Relaxed structures: C2/c MgGeO3(11-1) on P-6m2 GaSe(0001)

1 cell of MgGeO3(11-1) on 4 of GaSe(0001), with [1-10] along [1-100]; the film is strained by +0.4% and −3.4% in the plane and +1.2% along its normal. The learned potential PET-MAD placed the film on the substrate, for up to three pairs of terminations. DFT then relaxed up to 6 Å on each side of the interface, with the rest of the substrate held and the rest of the film rigid, and the same atoms of each slab alone.

The interface (32 Ga, 20 Ge, 20 Mg, 60 O and 32 Se atoms), relaxed in r2SCAN+rVV10:
164
Lattice="0 6.5122 0 -7.5196 0 0 0 0 67.2" pbc="T T F"
Se -5.641 1.089 7.626
Se -1.881 1.089 7.626
Se -3.761 4.345 7.626
Se -0.001 4.345 7.626
Ga -3.762 0.003 8.788
Ga -0.002 0.003 8.788
Ga -5.642 3.259 8.788
Ga -1.882 3.259 8.788
Ga -7.519 0 11.229
Ga -3.759 0 11.229
Ga -5.639 3.256 11.229
Ga -1.879 3.256 11.229
Se -5.64 1.085 12.39
Se -1.88 1.085 12.39
Se -3.76 4.341 12.39
Se 0 4.341 12.39
Se -3.76 0 15.657
Se 0 0 15.657
Se -5.64 3.256 15.657
Se -1.88 3.256 15.657
Ga -3.76 2.171 16.814
Ga 0 2.171 16.814
Ga -5.64 5.427 16.814
Ga -1.88 5.427 16.814
Ga -3.76 2.171 19.245
Ga 0 2.171 19.245
Ga -5.64 5.427 19.245
Ga -1.88 5.427 19.245
Se -3.76 0 20.403
Se 0 0 20.403
Se -5.64 3.256 20.403
Se -1.88 3.256 20.403
Se -5.64 1.085 23.669
Se -1.88 1.085 23.669
Se -3.76 4.341 23.669
Se 0 4.341 23.669
Ga -3.76 0 24.828
Ga 0 0 24.828
Ga -5.64 3.256 24.828
Ga -1.88 3.256 24.828
Ga -3.76 0 27.26
Ga 0 0 27.26
Ga -5.64 3.256 27.26
Ga -1.88 3.256 27.26
Se -5.64 1.085 28.418
Se -1.88 1.085 28.418
Se -3.76 4.341 28.418
Se 0 4.341 28.418
Se -3.76 0 31.685
Se 0 0 31.685
Se -5.64 3.256 31.685
Se -1.88 3.256 31.685
Ga -7.514 2.17 32.82
Ga -3.767 2.169 32.842
Ga -1.881 5.432 32.836
Ga -5.64 5.429 32.866
Ga -7.494 2.159 35.227
Ga -3.786 2.176 35.273
Ga -5.65 5.401 35.329
Ga -1.866 5.441 35.264
Se -1.861 3.238 36.337
Se -3.742 0.007 36.446
Se -0.017 0.028 36.443
Se -5.665 3.228 36.459
O -3.706 4.05 38.784
O -1.229 4.926 38.984
Mg -1.976 0.156 39.24
O -6.157 5.724 39.305
O -2.63 1.925 39.403
Ge -2.081 3.543 39.543
Ge -4.685 5.066 39.769
O -0.246 2.938 40.214
O -3.614 6.313 40.35
Mg -4.292 1.723 40.539
Mg -7.455 4.978 40.524
O -0.922 0.218 40.979
O -5.024 3.789 41.074
Ge -7.464 1.626 41.326
O -2.247 4.116 41.487
O -5.847 1.16 41.601
Mg -2.581 6.145 42.051
O -3.265 1.604 42.318
O -6.939 4.961 42.617
Ge -2.218 2.901 42.767
Ge -5.297 4.255 42.764
O -0.577 2.27 42.938
O -4.222 5.556 43.186
Mg -4.895 1.028 43.397
O -5.425 2.925 43.821
O -1.693 6.068 43.807
Ge -0.056 5.736 44.096
O -2.647 3.419 44.437
O -6.459 0.449 44.577
Mg -7.082 2.426 44.815
Mg -3.172 5.432 44.971
O -3.795 0.898 45.207
O -0.086 4.439 45.349
Ge -2.665 2.111 45.687
O -1.048 1.665 45.947
O -4.834 4.9 45.989
Mg -5.383 0.291 46.362
O -6.007 2.275 46.581
O -2.174 5.595 46.888
Ge -4.952 3.565 47.042
Ge -0.526 4.905 47.038
O -3.304 2.874 47.194
O -6.99 6.195 47.499
Mg -0.093 1.668 47.721
O -4.429 0.292 48.135
O -0.641 3.571 48.093
Ge -2.811 6.359 48.395
O -5.389 4.032 48.733
O -1.682 1.062 48.873
Mg -2.305 3.039 49.111
Mg -5.914 6.045 49.267
O -6.537 1.511 49.503
O -2.828 5.052 49.645
Ge -5.407 2.724 49.983
O -3.79 2.278 50.243
O -0.056 5.513 50.285
Mg -0.606 0.904 50.658
O -1.23 2.888 50.878
O -4.916 6.208 51.184
Ge -0.174 4.178 51.339
Ge -3.268 5.518 51.335
O -6.046 3.487 51.49
O -2.212 0.295 51.796
Mg -2.835 2.281 52.017
O -7.171 0.905 52.432
O -3.384 4.184 52.389
Ge -5.553 0.46 52.691
O -0.612 4.645 53.029
O -4.424 1.675 53.17
Mg -5.047 3.652 53.407
Mg -1.137 0.146 53.564
O -1.759 2.124 53.799
O -5.57 5.665 53.941
Ge -0.629 3.338 54.279
O -2.801 6.148 54.538
O -6.516 3.002 54.566
Mg -3.321 1.531 54.982
O -3.989 3.518 55.187
O -0.121 0.293 55.436
Ge -2.913 4.822 55.601
Ge -6.002 6.174 55.614
O -1.269 4.125 55.751
O -4.955 0.955 56.071
Mg -5.62 2.935 56.319
O -2.375 1.378 56.772
O -5.982 4.959 56.896
Ge -0.752 0.943 57.047
O -3.209 5.293 57.284
O -7.287 2.35 57.375
Mg -0.728 4.129 57.83
Mg -3.928 0.833 57.855
O -4.601 2.76 58.038
O -0.436 6.15 58.16
Ge -3.513 4.012 58.592
Ge -6.112 5.534 58.861
O -5.601 0.649 59.045
O -2.037 3.327 58.989
Mg -6.256 2.42 59.084
O -6.97 4.159 59.422
O -4.475 5.044 59.581

The strained slab of C2/c MgGeO3(11-1) alone (20 Ge, 20 Mg and 60 O atoms), relaxed in r2SCAN+rVV10:
100
Lattice="0 6.5122 0 -7.5196 0 0 0 0 34.56" pbc="T T F"
O -3.742 4.04 6.879
O -1.246 4.913 7.053
Mg -1.96 0.145 7.378
O -2.625 1.914 7.432
O -6.183 5.749 7.454
Ge -2.115 3.545 7.615
Ge -4.708 5.066 7.865
O -0.266 2.924 8.316
O -3.619 6.311 8.435
Mg -4.297 1.723 8.615
Mg -7.482 4.948 8.625
O -0.93 0.207 9.093
O -5.026 3.784 9.173
Ge -7.469 1.619 9.426
O -2.258 4.113 9.576
O -5.847 1.171 9.7
Mg -2.599 6.139 10.152
O -3.27 1.603 10.399
O -6.95 4.951 10.714
Ge -2.225 2.898 10.858
Ge -5.307 4.249 10.861
O -0.587 2.265 11.038
O -4.234 5.553 11.281
Mg -4.902 1.028 11.49
O -5.43 2.922 11.924
O -1.704 6.062 11.903
Ge -0.066 5.73 12.19
O -2.658 3.413 12.529
O -6.47 0.442 12.67
Mg -7.093 2.42 12.908
Mg -3.182 5.426 13.064
O -3.805 0.891 13.3
O -0.096 4.433 13.442
Ge -2.675 2.105 13.78
O -1.058 1.659 14.04
O -4.844 4.894 14.082
Mg -5.394 0.285 14.455
O -6.018 2.269 14.675
O -2.185 5.589 14.981
Ge -4.962 3.559 15.135
Ge -0.537 4.899 15.132
O -3.314 2.868 15.287
O -7 6.189 15.592
Mg -0.103 1.662 15.814
O -4.439 0.285 16.228
O -0.652 3.565 16.186
Ge -2.821 6.353 16.487
O -5.4 4.026 16.826
O -1.692 1.056 16.966
Mg -2.315 3.033 17.204
Mg -5.924 6.039 17.36
O -6.547 1.505 17.596
O -2.838 5.046 17.738
Ge -5.417 2.718 18.076
O -3.8 2.272 18.336
O -0.067 5.507 18.378
Mg -0.616 0.898 18.751
O -1.24 2.882 18.971
O -4.927 6.202 19.277
Ge -0.185 4.172 19.432
Ge -3.279 5.512 19.428
O -6.056 3.481 19.583
O -2.223 0.289 19.889
Mg -2.845 2.275 20.11
O -7.181 0.898 20.525
O -3.394 4.178 20.482
Ge -5.563 0.454 20.784
O -0.622 4.639 21.122
O -4.434 1.669 21.263
Mg -5.057 3.646 21.5
Mg -1.147 0.14 21.657
O -1.77 2.118 21.892
O -5.58 5.659 22.034
Ge -0.64 3.331 22.372
O -2.811 6.142 22.631
O -6.527 2.996 22.659
Mg -3.331 1.525 23.075
O -3.999 3.512 23.28
O -0.131 0.286 23.529
Ge -2.924 4.816 23.694
Ge -6.012 6.168 23.706
O -1.279 4.119 23.844
O -4.965 0.949 24.163
Mg -5.63 2.929 24.412
O -2.385 1.372 24.865
O -5.993 4.953 24.989
Ge -0.762 0.936 25.14
O -3.219 5.287 25.377
O -7.297 2.344 25.468
Mg -3.939 0.827 25.948
Mg -0.738 4.123 25.924
O -4.612 2.754 26.131
O -0.446 6.144 26.253
Ge -3.523 4.006 26.685
Ge -6.122 5.527 26.954
O -5.611 0.643 27.138
O -2.047 3.321 27.082
Mg -6.266 2.414 27.177
O -6.98 4.153 27.515
O -4.486 5.038 27.674

The interface (32 Ga, 20 Ge, 20 Mg, 60 O and 32 Se atoms), relaxed in r2SCAN+rVV10:
164
Lattice="0 6.5122 0 -7.5196 0 0 0 0 67.2" pbc="T T F"
Se -3.761 0.003 7.526
Se -0.001 0.003 7.526
Se -5.641 3.259 7.526
Se -1.881 3.259 7.526
Ga -3.762 2.173 8.687
Ga -0.002 2.173 8.687
Ga -5.642 5.429 8.687
Ga -1.882 5.429 8.687
Ga -7.518 2.171 11.128
Ga -3.759 2.171 11.128
Ga -5.639 5.427 11.128
Ga -1.879 5.427 11.128
Se -3.76 0 12.289
Se 0 0 12.289
Se -5.64 3.256 12.289
Se -1.88 3.256 12.289
Se -5.64 1.085 15.556
Se -1.88 1.085 15.556
Se -3.76 4.341 15.556
Se 0 4.341 15.556
Ga -3.76 0 16.714
Ga 0 0 16.714
Ga -5.64 3.256 16.714
Ga -1.88 3.256 16.714
Ga -3.76 0 19.146
Ga 0 0 19.146
Ga -5.64 3.256 19.146
Ga -1.88 3.256 19.146
Se -5.64 1.085 20.304
Se -1.88 1.085 20.304
Se -3.76 4.341 20.304
Se 0 4.341 20.304
Se -3.76 0 23.571
Se 0 0 23.571
Se -5.64 3.256 23.571
Se -1.88 3.256 23.571
Ga -3.76 2.171 24.728
Ga 0 2.171 24.728
Ga -5.64 5.427 24.728
Ga -1.88 5.427 24.728
Ga -3.76 2.171 27.16
Ga 0 2.171 27.16
Ga -5.64 5.427 27.16
Ga -1.88 5.427 27.16
Se -3.76 0 28.317
Se 0 0 28.317
Se -5.64 3.256 28.317
Se -1.88 3.256 28.317
Se -5.64 1.085 31.584
Se -1.88 1.085 31.584
Se -3.76 4.341 31.584
Se 0 4.341 31.584
Ga 0 0.014 32.715
Ga -5.625 3.25 32.736
Ga -1.889 3.255 32.76
Ga -3.758 6.509 32.758
Ga -7.508 0.125 35.127
Ga -5.506 3.234 35.166
Ga -1.952 3.228 35.211
Ga -3.735 6.458 35.202
Se -7.463 4.379 36.105
Se -5.613 1.078 36.344
Se -1.868 1.072 36.372
Se -3.749 4.339 36.435
O -1.601 3.59 38.522
Ge -7.501 4.202 38.758
O -6.378 2.946 38.859
O -0.218 5.834 39.169
Mg -6.865 1.074 39.365
O -3.855 2.211 39.515
Ge -2.296 2.686 39.899
O -4.951 5.113 40.169
O -1.057 1.519 40.308
Mg -5.199 3.182 40.645
Mg -1.672 6.072 40.685
O -5.878 1.167 41.025
O -2.253 4.047 41.12
Ge -4.777 6.334 41.359
O -3.163 0.3 41.698
O -6.969 3.661 41.676
Mg -7.458 1.742 42.148
O -0.571 6.239 42.343
O -4.279 2.94 42.679
Ge -2.631 3.609 42.829
Ge -7.009 4.952 42.819
O -5.396 5.666 42.98
O -1.556 2.312 43.255
Mg -2.201 0.338 43.483
O -6.531 1.769 43.904
O -2.739 4.958 43.859
Ge -4.9 2.146 44.164
O -7.475 4.475 44.503
O -3.767 0.933 44.644
Mg -4.39 5.468 44.881
Mg -0.48 2.461 45.038
O -1.103 0.484 45.273
O -4.913 3.454 45.415
Ge -7.492 5.782 45.753
O -5.875 6.229 46.013
O -2.142 2.993 46.056
Mg -2.691 1.091 46.428
O -3.315 5.619 46.648
O -7.002 2.299 46.954
Ge -5.354 2.989 47.105
Ge -2.26 4.329 47.109
O -0.611 5.019 47.26
O -4.298 1.699 47.566
Mg -4.92 6.226 47.787
O -1.737 1.09 48.202
O -5.469 4.323 48.159
Ge -0.119 1.534 48.461
O -2.697 3.862 48.799
O -6.509 0.32 48.94
Mg -7.132 4.855 49.178
Mg -3.222 1.848 49.334
O -3.845 6.383 49.57
O -0.136 2.841 49.712
Ge -2.715 5.169 50.049
O -1.098 5.615 50.31
O -4.884 2.38 50.352
Mg -5.433 0.478 50.725
O -6.057 5.006 50.944
O -2.224 1.686 51.251
Ge -0.576 2.376 51.401
Ge -5.002 3.716 51.405
O -3.353 4.406 51.556
O -7.04 1.086 51.862
Mg -0.143 5.613 52.084
O -4.479 0.477 52.498
O -0.691 3.71 52.456
Ge -2.861 0.921 52.757
O -5.439 3.249 53.096
O -1.731 6.219 53.236
Mg -2.354 4.242 53.474
Mg -5.964 1.235 53.63
O -6.587 5.77 53.866
O -2.877 2.228 54.008
Ge -5.457 4.556 54.346
O -0.108 1.746 54.604
O -3.824 4.891 54.633
Mg -0.628 6.363 55.048
O -1.296 4.375 55.254
O -4.948 1.089 55.502
Ge -3.309 1.72 55.68
Ge -0.221 3.072 55.668
O -6.096 3.769 55.818
O -2.263 0.427 56.137
Mg -2.927 4.959 56.385
O -7.202 0.004 56.838
O -3.29 2.935 56.963
Ge -5.579 0.439 57.113
O -0.516 2.601 57.351
O -4.595 5.544 57.442
Mg -1.236 0.548 57.922
Mg -5.555 3.765 57.897
O -1.909 5.134 58.105
O -5.263 1.744 58.227
Ge -0.821 3.881 58.658
Ge -3.42 2.36 58.928
O -2.908 0.732 59.112
O -6.864 4.567 59.056
Mg -3.563 5.474 59.151
O -4.278 3.735 59.488
O -1.783 2.85 59.648
